Relaxed surfaces of CoNi9 (Cmcm)

Miller indices refer to the conventional cell with roughly a = 2.5 Å, b = 8.2 Å, c = 21.4 Å. A slab's termination, or an adsorbate's site, needn't be the most stable one. Unless it was free, the lattice is the bulk crystal's, which may come from another functional.

A (010) slab with OH added as an adsorbate (Co8HNi72O, net moment 70.9 μB), relaxed in r2SCAN with the first 42 atoms held:
82
Lattice="4.8869 0 0 0 21.4221 0 0 0 21.6972" pbc="T T F"
Ni 1.222 16.067 5.89
Ni 3.665 16.067 5.89
Ni 0 13.927 6.133
Ni 2.443 13.927 6.133
Ni 0 18.206 6.133
Ni 2.443 18.206 6.133
Ni 1.222 11.781 6.5
Ni 3.665 11.781 6.5
Ni 1.222 20.352 6.5
Ni 3.665 20.352 6.5
Ni 0 1.055 6.832
Ni 2.443 1.055 6.832
Ni 0 9.656 6.832
Ni 2.443 9.656 6.832
Ni 1.222 3.195 7.185
Ni 3.665 3.195 7.185
Ni 1.222 7.516 7.185
Ni 3.665 7.516 7.185
Ni 0 5.356 7.57
Ni 2.443 5.356 7.57
Ni 1.222 14.905 7.97
Ni 3.665 14.905 7.97
Ni 1.222 17.228 7.97
Ni 3.665 17.228 7.97
Ni 0 12.819 8.336
Ni 2.443 12.819 8.336
Ni 0 19.314 8.336
Ni 2.443 19.314 8.336
Co 1.222 0 8.676
Co 3.665 0 8.676
Co 1.222 10.711 8.676
Co 3.665 10.711 8.676
Ni 0 2.108 9.015
Ni 2.443 2.108 9.015
Ni 0 8.603 9.015
Ni 2.443 8.603 9.015
Ni 1.222 4.194 9.381
Ni 3.665 4.194 9.381
Ni 1.222 6.517 9.381
Ni 3.665 6.517 9.381
Ni 0 16.067 9.816
Ni 2.443 16.067 9.816
Ni 1.222 13.912 10.173
Ni 3.665 13.926 10.205
Ni 1.222 18.222 10.173
Ni 3.665 18.207 10.205
Ni 0 11.778 10.543
Ni 2.444 11.778 10.543
Ni 0 20.355 10.543
Ni 2.444 20.355 10.543
Ni 1.222 1.052 10.875
Ni 3.665 1.052 10.875
Ni 1.222 9.659 10.875
Ni 3.665 9.659 10.875
Ni 0 3.191 11.216
Ni 2.443 3.191 11.216
Ni 0 7.52 11.216
Ni 2.443 7.52 11.216
Ni 1.222 5.356 11.563
Ni 3.665 5.356 11.563
Ni 2.482 14.86 12.057
Ni 4.848 14.86 12.057
Ni 2.482 17.274 12.057
Ni 4.848 17.274 12.057
Ni 1.222 12.774 12.382
Ni 3.665 12.779 12.388
Ni 1.222 19.36 12.382
Ni 3.665 19.354 12.388
Co 2.446 0.014 12.692
Co 4.885 0.014 12.692
Co 2.446 10.697 12.692
Co 4.885 10.697 12.692
Ni 1.222 2.132 13.058
Ni 3.665 2.132 13.058
Ni 1.222 8.579 13.058
Ni 3.665 8.579 13.058
O 1.222 16.067 13.12
Ni 0 4.182 13.379
Ni 2.444 4.182 13.379
Ni 0 6.529 13.379
Ni 2.444 6.529 13.379
H 1.222 16.067 14.085

A (010) slab with OH added as an adsorbate (Co8HNi72O, net moment 71.1 μB), relaxed in r2SCAN with the first 42 atoms held:
82
Lattice="4.8869 0 0 0 21.4221 0 0 0 21.6972" pbc="T T F"
Ni 1.222 16.067 5.89
Ni 3.665 16.067 5.89
Ni 0 13.927 6.133
Ni 2.443 13.927 6.133
Ni 0 18.206 6.133
Ni 2.443 18.206 6.133
Ni 1.222 11.781 6.5
Ni 3.665 11.781 6.5
Ni 1.222 20.352 6.5
Ni 3.665 20.352 6.5
Ni 0 1.055 6.832
Ni 2.443 1.055 6.832
Ni 0 9.656 6.832
Ni 2.443 9.656 6.832
Ni 1.222 3.195 7.185
Ni 3.665 3.195 7.185
Ni 1.222 7.516 7.185
Ni 3.665 7.516 7.185
Ni 0 5.356 7.57
Ni 2.443 5.356 7.57
Ni 1.222 14.905 7.97
Ni 3.665 14.905 7.97
Ni 1.222 17.228 7.97
Ni 3.665 17.228 7.97
Ni 0 12.819 8.336
Ni 2.443 12.819 8.336
Ni 0 19.314 8.336
Ni 2.443 19.314 8.336
Co 1.222 0 8.676
Co 3.665 0 8.676
Co 1.222 10.711 8.676
Co 3.665 10.711 8.676
Ni 0 2.108 9.015
Ni 2.443 2.108 9.015
Ni 0 8.603 9.015
Ni 2.443 8.603 9.015
Ni 1.222 4.194 9.381
Ni 3.665 4.194 9.381
Ni 1.222 6.517 9.381
Ni 3.665 6.517 9.381
Ni 0 16.067 9.816
Ni 2.443 16.067 9.816
Ni 1.222 13.898 10.208
Ni 3.665 13.919 10.168
Ni 1.222 18.224 10.18
Ni 3.665 18.225 10.178
Ni 0.004 11.781 10.556
Ni 2.44 11.781 10.556
Ni 0 20.348 10.553
Ni 2.444 20.348 10.553
Ni 1.222 1.044 10.876
Ni 3.665 1.045 10.877
Ni 1.222 9.675 10.892
Ni 3.665 9.672 10.868
Ni 0 3.187 11.215
Ni 2.443 3.187 11.215
Ni 0.001 7.518 11.208
Ni 2.442 7.518 11.208
Ni 1.222 5.353 11.56
Ni 3.665 5.352 11.56
Ni 2.445 14.947 11.993
Ni 4.885 14.947 11.993
Ni 2.445 17.249 12.007
Ni 4.886 17.249 12.007
Ni 3.665 12.9 12.342
Ni 1.222 19.292 12.408
Ni 3.665 19.296 12.409
Ni 1.222 12.916 12.462
Co 2.492 10.71 12.748
Co 4.838 10.71 12.748
Co 0 21.414 12.689
Co 2.443 21.414 12.689
Ni 1.222 8.548 13.042
Ni 3.665 8.575 13.03
Ni 1.222 2.121 13.056
Ni 3.665 2.122 13.057
Ni 0 4.172 13.376
Ni 2.443 4.172 13.376
Ni 2.448 6.521 13.377
Ni 4.883 6.521 13.377
O 1.222 11.654 13.958
H 1.222 11.843 14.9
